Relaxed structures: amorphous Ge11As6Se74S9

A learned potential made each cell by melting and quenching, and DFT then relaxed it at 0 K.

A cell of the glass, with its volume free (6 As, 11 Ge, 9 S and 74 Se atoms), relaxed in r2SCAN+rVV10:
100
Lattice="14.4404 0 0 0 14.4404 0 0 0 14.4404" pbc="T T T"
Se 8.71 11.194 0.422
Se 10.416 4.817 0.512
Se 11.88 8.703 0.745
Se 2.276 12.393 1.057
Se 3.242 0.078 1.206
Se 10.871 1.209 1.243
Se 13.797 7.463 1.347
Se 7.371 0.484 1.514
Se 0.195 2.161 1.482
Se 2.543 9.224 1.897
Se 5.549 11.454 1.97
S 13.488 13.106 2.257
Ge 12.89 0.863 2.37
Se 5.637 1.837 2.365
Se 5.662 7.986 2.45
Se 5.385 5.707 2.527
Se 7.984 8.632 2.592
As 1.73 0.988 2.888
As 3.32 11.275 2.931
Se 8.712 3.925 3.005
Se 11.753 5.718 3.235
As 10.017 0.757 3.509
Se 10.134 12.697 3.467
Se 2.942 2.985 3.569
As 13.992 8.395 3.564
Se 1.912 7.834 3.672
Se 6.921 11.884 3.775
Se 12.387 12.347 4.011
Ge 6.767 3.12 4.072
S 7.803 9.835 4.378
Se 12.133 1.333 4.563
Ge 9.991 5.061 4.664
Se 5.397 4.93 4.805
Se 13.258 6.487 4.928
S 3.914 14.394 5.446
Se 7.503 1.591 5.743
Ge 2.913 1.94 5.724
Se 1.472 11.553 5.808
S 8.98 6.668 5.874
Se 10.997 10.119 5.965
Se 4.922 9.684 6.295
Se 0.643 1.818 6.418
Se 10.719 3.799 6.507
Se 13.084 9.348 6.727
Ge 5.507 0.835 6.751
Se 3.509 11.422 6.998
Se 0.663 4.089 7.069
As 8.213 12.876 7.095
Se 9.895 0.26 7.183
Se 1.53 7.699 7.182
Se 3.487 6.44 7.332
Se 4.302 2.77 7.475
Se 14.292 11.244 7.482
Se 9.388 9.626 7.612
Se 11.849 13.5 7.713
As 9.754 5.653 7.76
Se 4.983 8.126 8.034
Se 6.26 13.67 8.332
Se 7.521 4.957 8.383
Se 9 11.548 8.926
S 12.429 2.455 8.963
Se 12.893 6.931 9.022
S 1.302 4.043 9.181
Se 0.557 7.979 9.306
Se 0.632 14.025 9.37
Ge 12.825 0.333 9.473
Se 7.285 1.837 10.158
Ge 13.813 3.648 10.278
Se 12.487 10.963 10.345
Se 8.008 7.949 10.356
Se 9.171 0.433 10.548
Se 7.835 4.088 10.541
Se 3.474 12.354 10.63
Se 12.648 5.621 10.942
Ge 14.436 12.278 10.88
S 4.776 6.159 10.953
Se 3.351 1.567 11.283
Se 1.827 10.842 11.336
Se 9.206 9.44 11.729
Se 12.006 14.326 11.75
Se 13.24 9.421 11.945
Ge 6.409 7.309 12.004
Se 2.936 6.685 12.066
S 14.344 2.557 12.157
Se 6.491 12.667 12.197
Se 3.119 13.919 12.402
Ge 8.394 14.006 12.638
S 13.808 13.439 12.709
Se 4.685 2.578 12.904
Ge 7.458 10.606 12.902
Se 12.292 2.613 12.962
Se 5.503 9.268 13.009
Se 10.085 12.497 13.428
Se 7.278 5.821 13.659
Se 7.986 1.547 13.912
Se 9.45 6.779 13.943
Se 12.831 10.499 14.054
Se 12.598 4.69 14.21
Se 3.455 5.868 14.209
Se 2.992 3.575 14.255

A cell of the glass, with its volume free (6 As, 11 Ge, 9 S and 74 Se atoms), relaxed in r2SCAN+rVV10:
100
Lattice="14.4999 0 0 0 14.4999 0 0 0 14.4999" pbc="T T T"
Ge 9.43 3.779 0.024
Se 13.908 4.327 0.24
Se 3.537 11.912 0.289
Se 14.209 0.598 0.385
Se 7.153 11.957 0.413
Se 1.661 3.822 0.695
Se 7.208 4.331 0.734
Ge 9.488 0.434 0.949
Se 3.198 8.874 0.893
Se 10.865 10.17 1.096
Se 5.985 0.168 1.269
Ge 11.841 12.32 1.401
Se 14.19 11.881 1.572
Se 10.504 2.462 1.688
Ge 1.076 1.863 1.878
Se 4.752 2.205 1.859
Se 3.873 6.735 1.913
Se 6.301 10.334 1.89
Se 13.349 7.133 2.265
Se 7.504 7.444 2.64
Se 8.031 5.174 2.796
Ge 12.167 9.166 2.792
Se 3.044 0.956 2.892
Se 8.969 13.698 2.908
Se 11.247 13.443 3.423
Se 12.234 5.537 3.57
Se 5.313 7.505 3.553
Se 13.839 10.711 3.578
Se 14.078 2.072 3.733
Se 5.739 11.703 3.735
Se 2.039 5.061 3.903
Se 3.415 11.614 3.921
Se 10.616 8.762 4.523
Se 5.866 3.267 4.734
Ge 0.891 3.421 5.189
Ge 11.977 7.026 5.398
Se 5.055 1.283 5.735
Se 3.051 10.111 5.684
S 6.792 14.374 5.683
Se 2.764 6.237 5.822
S 13.845 8.078 6.012
As 8.849 6.219 6.275
Se 13.665 14.123 6.42
S 11.554 0.333 6.486
Se 5.838 4.772 6.533
Se 8.441 0.878 6.623
Se 2.087 1.877 6.587
S 14.024 4.467 6.628
Ge 0.6 6.411 6.801
Se 3.321 13.409 7.136
Se 11.435 2.395 7.222
S 10.944 6.139 7.164
Se 11.725 10.907 7.181
Se 8.351 8.417 7.289
Se 4.214 11.267 7.399
Se 6.057 8.331 7.462
Se 7.843 4.662 7.771
Ge 13.208 12.496 8.094
Se 2.358 2.858 8.736
Se 0.698 11.499 8.899
As 1.663 13.704 8.884
Se 7.91 0.882 8.974
Se 4.717 2.309 9.037
Se 0.741 6.913 9.102
Se 11.623 9.753 9.232
S 6.899 13.476 9.322
S 11.297 2.429 9.438
As 2.987 6.095 9.372
Se 8.243 11.744 9.383
S 12.001 13.526 9.689
Se 5.95 7.595 9.763
As 13.363 3.295 9.909
Se 3.756 8.215 10.163
Se 3.346 13.523 10.583
Ge 11.434 11.655 10.722
Se 8.888 6.197 10.811
Se 12.708 5.375 10.932
Se 4.847 1.956 11.346
Se 2.37 4.923 11.447
Se 9.382 8.398 11.465
Se 9.203 11.858 11.551
Se 14.275 1.946 11.666
Se 13.634 9.107 11.827
Se 5.636 10.398 11.935
Se 5.925 3.911 12.009
Ge 10.603 5.025 11.967
Se 9.61 2.858 12.313
S 1.986 13.815 12.3
Se 13.065 11.364 12.43
Se 4.146 5.302 12.861
Se 1.863 11.797 13.15
Se 6.152 8.566 13.309
As 5.4 12.345 13.297
Se 2.154 8.082 13.51
Se 8.466 8.575 13.609
As 13.01 2.315 13.693
Se 14.233 7.996 13.749
Se 7.521 0.745 14.083
Se 10.961 13.598 14.088
Se 10.813 5.697 14.258

A cell of the glass, with its volume free (6 As, 11 Ge, 9 S and 74 Se atoms), relaxed in r2SCAN+rVV10:
100
Lattice="14.4955 0 0 0 14.4955 0 0 0 14.4955" pbc="T T T"
Ge 9.901 9.356 0.09
As 9.199 12.799 0.375
Se 14.346 0.692 0.58
Se 13.154 7.556 0.697
Se 6.791 7.763 0.668
Se 7.16 2.647 0.902
S 11.36 12.823 1.129
Se 2.036 8.933 1.323
Se 3.625 1.678 1.532
Se 12.06 3.934 1.582
Se 3.394 5.38 1.593
Ge 13.558 2.183 2.29
Se 9.506 10.001 2.335
Se 3.614 7.582 2.396
Se 14.412 8.579 2.395
Ge 7.802 8.358 2.723
S 10.306 3.443 2.949
Se 8.836 0.269 3.083
Se 4.88 0.378 3.052
Ge 6.911 1.654 3.053
Se 1.113 3.117 3.071
Se 1.564 11.824 3.164
Se 1.029 14.06 3.567
Se 8.777 6.494 3.831
Se 12.459 0.928 4.007
S 3.544 11.868 4.144
Se 6.2 9.336 4.193
Se 0.137 4.794 4.405
Se 11.872 8.472 4.455
Se 12.518 12.074 4.561
Se 11.199 2.8 4.81
Se 10.132 12.133 4.95
Se 6.997 12.847 4.993
Se 7.146 2.943 5.08
Se 4.057 5.093 5.308
As 8.929 14.236 5.428
Se 4.914 2.957 5.779
S 7.762 9.271 5.77
Se 12.961 10.195 5.772
Se 12.746 6.891 5.933
As 7.538 7.008 5.854
Se 1.001 14.06 5.946
Se 2.967 8.883 6.186
Ge 2.799 12.5 6.187
Se 14.118 3.735 6.427
Se 10.929 5.46 6.517
Se 6.151 12.178 7.081
Se 4.435 13.762 7.336
Se 1.943 10.591 7.39
Se 12.5 0.875 7.613
As 1.721 3.569 7.612
Ge 4.167 5.928 7.566
Se 9.217 6.572 7.604
Se 4.782 8.22 7.571
Se 9.581 11.207 7.596
Se 2.001 5.762 8.532
Se 11.601 12.092 8.512
Se 5.827 4.59 8.641
Se 9.678 2.838 8.751
Se 10.579 0.592 8.879
Se 14.36 0.725 9.07
Se 14.046 8.308 9.136
Se 11.704 8.477 9.068
S 6.631 1.121 9.343
Se 0.584 2.892 9.638
Se 8.982 10.422 9.89
Se 12.678 4.992 10.031
Se 7.4 7.579 10.216
S 0.295 11.608 10.303
Se 8.07 2.514 10.368
As 11.333 10.525 10.352
Se 6.889 13.7 10.405
Se 5.814 5.792 10.635
Se 3.089 8.924 10.904
Se 4.974 10.381 10.877
S 3.349 13.565 10.939
Se 10.871 6.281 10.979
Se 14.481 7.923 11.403
Ge 1.144 10.009 11.66
As 12.474 3.381 11.799
Se 6.507 8.947 11.887
Se 1.761 0.208 11.985
Ge 5.199 14.255 12.001
Se 12.493 13.599 12.127
Ge 0.242 12.868 12.167
S 5.076 1.983 12.331
Se 10.42 4.385 12.463
Se 2.73 5.215 12.451
Se 9.252 0.028 13.098
Se 1.402 3.42 13.242
Se 9.123 11.078 13.151
Se 13.843 4.455 13.615
Se 1.08 11.246 13.697
Se 12.179 9.288 13.938
Se 4.467 5.117 14.03
S 5.588 13.649 14.127
Se 8.882 7.234 14.186
Se 10.559 1.613 14.268
Ge 12.233 14.427 14.328
Ge 5.378 1.377 14.463

A cell of the glass, with its volume free (6 As, 11 Ge, 9 S and 74 Se atoms), relaxed in r2SCAN+rVV10:
100
Lattice="14.3225 0 0 0 14.3225 0 0 0 14.3225" pbc="T T T"
Se 10.15 9.175 0.055
Se 11.976 1.236 0.236
Se 1.722 1.913 0.152
Se 1.111 4.167 0.445
Se 12.11 5.167 0.69
Se 3.769 10.107 0.667
Ge 5.375 5.97 0.909
Se 13.775 8.68 1.113
Ge 8.618 4.716 1.315
Se 12.988 11.993 1.421
Se 3.685 1.816 1.467
Se 8.744 12.272 1.486
Se 8.758 2.338 1.712
Se 6.462 12.804 1.819
Se 13.862 4.421 2.163
Se 3.517 6.764 2.168
Ge 12.441 14.209 2.189
Se 10.535 5.773 2.33
Ge 5.432 10.661 2.255
S 6.925 5.549 2.482
Se 3.385 14.05 2.54
Se 7.138 9.068 2.604
Se 1.141 9.38 2.585
Se 6.742 1.956 2.835
Se 0.024 0.734 3.398
Se 10.595 0.025 3.688
Se 11.119 2.314 3.921
Se 10.676 8.772 3.935
Se 3.876 5.713 4.201
Se 4.335 10.326 4.335
S 2.176 4.22 4.456
Se 0.581 8.289 4.589
S 6.93 3.01 4.749
S 13.025 11.361 4.723
As 6.447 9.275 4.912
Se 3.192 14.274 4.877
Se 13.198 2.042 5.035
Se 10.958 10.752 5.202
Se 9.369 5.294 5.377
Se 7.66 11.251 5.637
Se 5.29 13.36 5.577
Ge 10.589 7.298 5.815
Se 0.226 10.264 5.856
Se 8.02 1.668 6.1
Se 2.922 3.203 6.216
Se 5.839 6.471 6.889
Se 12.623 6.859 7.045
Se 0.44 13.86 7.022
Se 6.247 0.497 7.133
Se 12.462 14.241 7.085
Ge 8.133 6.03 7.309
Se 9.158 8.179 7.488
Se 11.656 3.324 7.794
Se 4.9 9.767 7.869
Se 6.955 10.848 7.9
Se 2.541 4.787 7.975
Se 3.003 11.22 7.964
Se 12.121 8.686 8.485
Se 9.904 12.38 8.604
Ge 4.732 5.373 8.677
S 12.062 12.582 8.662
Se 3.349 1.18 8.809
Se 14.291 9.544 8.964
Ge 1.115 0.414 9.157
Se 8.328 4.68 9.261
S 11.592 4.986 9.325
Se 6.197 3.627 9.424
Se 8.988 0.062 9.46
As 12.072 1.745 9.583
S 14.313 2.114 10.019
Ge 3.215 11.88 10.225
Se 4.221 7.033 10.339
Se 5.363 12.957 10.332
Se 0.603 5.928 10.612
Se 1.245 13.059 10.83
Se 3.604 2.033 10.976
Se 11.279 3.537 11.043
Se 8.642 7.96 11.018
Se 7.229 9.928 11.043
Se 14.002 9.862 11.273
Se 2.729 5.732 11.635
Se 9.832 0.311 11.702
S 3.335 10.209 11.7
Ge 4.755 0.183 12.022
Ge 13.973 7.592 12.007
As 10.602 9.046 12.007
Se 8.593 11.573 11.988
Se 11.685 6.885 12.177
Se 8.227 1.894 12.256
As 6.742 5.79 12.395
As 4.748 11.301 13.139
Se 13.195 14.143 13.111
Se 8.912 5.217 13.344
Se 6.59 0.689 13.44
Se 5.228 4.241 13.613
Se 3.464 13.292 13.611
Se 6.068 7.676 13.75
S 12.229 12.256 13.662
Se 0.859 7.335 14.062
As 8.197 10.588 14.195

A cell of the glass, with its volume free (6 As, 11 Ge, 9 S and 74 Se atoms), relaxed in r2SCAN+rVV10:
100
Lattice="14.5938 0 0 0 14.5938 0 0 0 14.5938" pbc="T T T"
Se 9.918 0.366 0.157
Se 2.396 1.698 0.244
S 14.371 5.816 0.402
Ge 1.539 10.435 0.532
Se 6.191 6.174 0.581
Ge 6.85 8.48 0.772
S 13.571 0.906 1.035
Se 6.023 2.265 1.334
S 2.494 8.526 1.29
As 5.15 14.576 1.648
Se 10.94 9.187 1.701
Se 0.723 1.918 1.947
Se 13.204 13.673 2.224
Se 11.621 3.371 2.341
Se 1.578 11.969 2.388
Se 7.412 9.408 2.885
Se 9.327 8.036 2.987
Se 3.355 5.461 3.131
S 12.433 9.921 3.134
Se 6.606 13.376 3.19
Se 10.577 1.499 3.3
Se 3.57 11.091 3.268
Se 13.856 8.279 3.419
Se 3.722 0.645 3.468
Se 10.736 5.108 3.612
Se 6.929 5.241 4.028
As 12.644 0.516 4.124
Se 5.079 6.699 4.233
S 1.672 5.931 4.447
Se 2.805 9.178 4.467
Se 6.215 3.161 4.797
As 5.566 0.095 4.971
Se 12.473 5.249 5.242
S 11.92 13.377 5.406
Se 12.96 7.506 5.476
Se 1.377 2.272 5.657
Se 8.859 0.399 5.99
Ge 1.893 4.533 6.21
Se 14.51 10.523 6.209
Se 6.768 11.216 6.181
Se 7.918 7.738 6.298
Se 4.072 13.367 6.389
Se 3.62 9.375 6.657
Se 12.082 2.275 6.777
Se 8.568 9.917 6.987
Se 6.433 2.919 7.128
Se 8.703 2.362 7.295
Se 3.946 4.981 7.319
Ge 12.226 14.531 7.315
Ge 14.363 2.712 7.357
As 8.981 13.207 7.615
Se 0.122 5.013 7.737
Ge 1.668 10.169 7.753
Se 12.767 10.655 7.81
Se 14.511 14.092 7.81
Ge 5.627 12.424 7.928
Se 6.905 6.589 8.029
Se 8.8 5.289 8.726
Se 11.905 6.978 8.713
Se 2.194 12.111 9.021
Se 7.149 13.895 9.026
Se 10.745 14.029 9.094
Se 0.221 1.345 9.229
Se 1.048 8.401 9.247
Ge 13.34 8.845 9.264
Se 3.366 4.264 9.534
Se 4.337 11.325 9.657
Se 10.333 9.412 9.945
Se 3.992 0.383 10.244
Se 12.029 3.768 10.186
Se 4.857 2.618 10.255
Se 9.014 11.314 10.443
Se 8.076 4.274 10.667
Se 7.011 10.144 10.786
Se 11.75 6.053 10.867
Se 12.297 9.46 11.348
Se 14.024 12.173 11.44
Se 1.001 5.824 11.483
Se 0.722 14.072 11.742
Se 8.317 6.083 12.191
Se 12.101 2.907 12.328
Se 4.325 14.366 12.483
Se 2.416 7.256 12.701
Se 14.362 2.47 12.878
Se 6.054 6.33 12.851
As 9.557 13.492 12.866
Ge 7.145 10.474 13.145
Se 2.604 11.187 13.121
Ge 0.8 4.519 13.447
Se 12.959 12.838 13.518
As 2.275 13.502 13.537
Se 7.49 12.696 13.849
S 6.833 2.12 13.884
Se 8.725 8.853 13.91
Se 10.939 11.764 13.867
Se 9.019 2.384 13.957
Se 2.964 3.923 14.299
S 5.368 9.822 14.331
S 14.205 9.446 14.422
Ge 0.933 7.648 14.518

A cell of the glass, with its volume free (6 As, 11 Ge, 9 S and 74 Se atoms), relaxed in r2SCAN+rVV10:
100
Lattice="14.5453 0 0 0 14.5453 0 0 0 14.5453" pbc="T T T"
S 2.655 6.305 0.021
Se 13.439 3.087 0.184
As 13.233 10.803 0.208
Se 9.644 11.156 0.33
Se 12.488 0.967 0.6
Se 0.309 12.382 1.122
Se 8.868 0.026 1.178
Se 12.158 6.431 1.244
Se 3.678 10.869 1.664
S 13.871 9.315 1.833
Se 7.795 5.498 1.953
Se 3.574 8.595 2.268
Se 1.509 3.345 2.361
Se 7.378 9.949 2.367
Se 5.947 13.693 2.603
Se 2.593 14.368 2.636
S 9.929 0.287 3.093
S 5.467 2.938 3.118
Se 10.455 2.446 3.206
Se 11.277 5.86 3.33
Se 9.224 7.002 3.348
Se 0.934 1.298 3.366
Se 12.595 10.265 3.367
Ge 6.725 11.768 3.748
Ge 7.207 4.202 3.79
Se 1.903 8.406 3.887
As 6.238 8.669 4.033
Se 2.331 4.653 4.1
Se 13.923 12.074 4.191
Ge 4.371 14.462 4.213
Se 9.042 3.17 4.923
Se 5.03 10.563 4.926
S 10.027 8.987 5.022
Se 4.791 2.081 5.065
Se 0.331 5.372 5.102
Se 8.564 12.33 5.185
Se 6.095 5.353 5.576
Se 3.197 7.721 5.785
Se 11.788 14.402 5.806
Se 8.084 9.023 5.912
Se 7.638 14.393 5.851
Se 3.836 13.241 6.17
Se 14.52 11.652 6.412
Se 14.325 3.569 6.485
Ge 7.675 6.714 6.681
Se 12.98 8.156 7.125
Se 9.817 5.909 7.188
Ge 5.962 13.498 7.296
Ge 12.667 12.824 7.355
Se 2.257 9.015 7.471
As 11.911 1.372 7.692
Se 10.893 11.279 7.801
Se 0.425 7.674 8.215
Se 6.744 11.464 8.246
Se 2.849 2.631 8.449
Se 9.635 1.198 8.506
Se 0.772 3.785 8.605
Se 6.321 7.15 8.595
Se 4.512 4.218 8.696
Se 11.992 9.507 8.831
Se 13.194 14.39 9.06
Se 5.49 0.285 9.212
Se 4.661 11.06 9.202
Se 11.959 4.074 9.379
Ge 9.444 6.266 9.523
Se 1.047 11.427 9.678
Se 2.06 13.548 9.694
Se 8.058 8.2 9.829
Ge 9.994 2.898 10.117
Se 8.138 4.378 10.18
As 4.347 13.126 10.506
Se 11.585 6.106 10.573
Se 4.634 3.955 11.125
Se 2.083 7.539 11.102
S 10.022 9.804 11.624
Se 0.573 1.913 11.673
Se 0.4 6.043 11.942
As 7.591 1.84 12.038
Se 5.569 5.884 12.019
Ge 0.559 11.507 12.029
Se 9.997 1.941 12.328
Se 13.408 13.175 12.278
Se 13.176 3.308 12.451
Ge 3.73 7.202 12.788
Se 11.069 8.312 12.803
S 2.569 11.951 12.942
S 14.241 9.681 12.987
Se 8.413 10.569 13.02
Se 7.029 14.207 13.028
Se 4.803 0.28 13.13
Se 1.821 4.727 13.268
S 4.671 9.167 13.301
Se 9.32 6.818 13.539
Se 1.486 1.164 13.652
Se 7.149 2.987 14.118
Se 4.873 2.525 14.199
Se 10.913 5.221 14.178
As 2.719 10.01 14.153
Ge 14.26 14.169 14.241
Se 10.413 13.349 14.419
